Relaxed crystal structures

AgP3Se6 (C2), relaxed in r2SCAN+rVV10:
{"group": "C2", "cell": {"a": 6.254, "b": 11.386, "c": 6.979, "beta": 105.87}, "sites": [["Ag", "2a", 0, 0, 0], ["P", "2a", 0, 0.3367, 0], ["P", "4c", 0.05, 0.6827, 0.1655], ["Se", "4c", 0.2196, 0.5226, 0.2795], ["Se", "4c", 0.2404, 0.3411, 0.7471], ["Se", "4c", 0.2238, 0.1976, 0.2396]]}

P2Se3 (P21/c), relaxed in r2SCAN+rVV10:
{"group": "P2_1/n", "cell": {"a": 11.474, "b": 9.962, "c": 4.422, "beta": 90.58}, "sites": [["P", "4e", 0.2689, 0.2015, 0.9012], ["P", "4e", 0.4884, 0.3206, 0.3931], ["Se", "4e", 0.4059, 0.1272, 0.5707], ["Se", "4e", 0.3477, 0.4003, 0.0689], ["Se", "4e", 0.1239, 0.2935, 0.6037]]}

Ag3PSe4 (I-42m), relaxed in r2SCAN+rVV10:
{"group": "I-42m", "cell": {"a": 5.934, "c": 11.213}, "sites": [["P", "2a", 0, 0, 0], ["Ag", "2b", 0, 0, 0.5], ["Ag", "4d", 0, 0.5, 0.25], ["Se", "8i", 0.2183, 0.2183, 0.1141]]}

Ag3PSe4 (C2), relaxed in r2SCAN+rVV10:
{"group": "C2", "cell": {"a": 12.225, "b": 5.827, "c": 6.116, "beta": 119.88}, "sites": [["Ag", "2a", 0, 0, 0], ["Ag", "4c", 0.2748, 0.1932, 0.7419], ["P", "2b", 0, 0.6032, 0.5], ["Se", "4c", 0.0966, 0.3872, 0.348], ["Se", "4c", 0.137, 0.84, 0.8045]]}

Ag3PSe4 (R3), no spin, relaxed in r2SCAN+rVV10:
{"group": "R3", "cell": {"a": 8.592, "c": 9.107}, "sites": [["P", "3a", 0, 0, 0], ["Se", "3a", 0, 0, 0.2543], ["Se", "9b", 0.2795, 0.186, 0.9299], ["Ag", "9b", 0.404, -0.0175, 0.0107]]}

Ag3PSe4 (P-43m), no spin, relaxed in r2SCAN+rVV10:
{"group": "P-43m", "cell": {"a": 5.831}, "sites": [["P", "1a", 0, 0, 0], ["Ag", "3c", 0, 0.5, 0.5], ["Se", "4e", 0.2216, 0.2216, 0.2216]]}

Ag3PSe4 (P21212), relaxed in r2SCAN+rVV10:
{"group": "P2_12_12", "cell": {"a": 11.15, "b": 5.945, "c": 5.921}, "sites": [["Ag", "2b", 0, 0.5, 0.6927], ["Ag", "4c", 0.2483, 0.5081, 0.2268], ["P", "2a", 0, 0, 0.241], ["Se", "4c", 0.1041, 0.7711, 1.0154], ["Se", "4c", 0.1243, 0.2041, 0.455]]}

Ag3PSe4 (Cm), no spin, relaxed in r2SCAN+rVV10:
{"group": "Cm", "cell": {"a": 8.94, "b": 8.075, "c": 6.868, "beta": 129.64}, "sites": [["P", "2a", 0, 0, 0], ["Ag", "2a", 0.5695, 0, 0.9483], ["Ag", "4b", 0.466, 0.213, 0.5066], ["Se", "2a", 0.3005, 0, 0.1441], ["Se", "2a", 0.9496, 0, 0.28], ["Se", "4b", 0.849, 0.2261, 0.7578]]}

Ag2PSe3 (C2/m), relaxed in r2SCAN:
{"group": "C2/m", "cell": {"a": 6.762, "b": 11.662, "c": 7.879, "beta": 109.84}, "sites": [["Ag", "8j", 0.1778, 0.3663, 0.4229], ["P", "4i", 0.0481, 0, 0.1548], ["Se", "4i", 0.7321, 0, 0.1777], ["Se", "8j", 0.2318, 0.1609, 0.2321]]}

P4Se3 (R3m), relaxed in rev-vdW-DF2:
{"group": "R3m", "cell": {"a": 9.825, "c": 6.458}, "sites": [["P", "3a", 0, 0, 0.158], ["P", "9b", 0.0769, -0.0769, 0.6573], ["Se", "9b", 0.1186, -0.1186, -0.0075]]}

P4Se3 (R3m), relaxed in r2SCAN+rVV10:
{"group": "R3m", "cell": {"a": 9.895, "c": 6.524}, "sites": [["P", "3a", 0, 0, 0.158], ["P", "9b", 0.0755, -0.0755, 0.6681], ["Se", "9b", 0.1164, -0.1164, -0.0036]]}

P4Se4 (I-42m), relaxed in rev-vdW-DF2:
{"group": "I-42m", "cell": {"a": 8.427, "c": 5.551}, "sites": [["P", "8i", 0.0993, 0.0993, 0.2647], ["Se", "8f", 0.2846, 0, 0]]}

P4Se3 (R3m), relaxed in r2SCAN:
{"group": "R3m", "cell": {"a": 10.278, "c": 6.745}, "sites": [["P", "3a", 0, 0, 0.158], ["P", "9b", 0.0726, -0.0726, 0.6842], ["Se", "9b", 0.112, -0.112, 0.0013]]}

P4Se3 (Pnma), relaxed in r2SCAN+rVV10:
{"group": "Pnma", "cell": {"a": 11.139, "b": 10.759, "c": 6.588}, "sites": [["P", "4c", 0.9367, 0.25, 0.2371], ["P", "4c", 0.0647, 0.25, 0.7596], ["P", "8d", 0.8911, 0.3545, 0.7496], ["Se", "4c", 0.1191, 0.25, 0.0877], ["Se", "8d", 0.851, 0.4101, 0.0713]]}

P4Se3 (P21/m), relaxed in r2SCAN+rVV10:
{"group": "P2_1/m", "cell": {"a": 6.21, "b": 9.771, "c": 6.611, "beta": 111.47}, "sites": [["P", "2e", 0.928, 0.25, 0.9562], ["P", "2e", 0.1317, 0.25, 0.5363], ["P", "4f", 0.7968, 0.3645, 0.4301], ["Se", "2e", 0.2663, 0.25, 0.902], ["Se", "4f", 0.7489, 0.4265, 0.739]]}
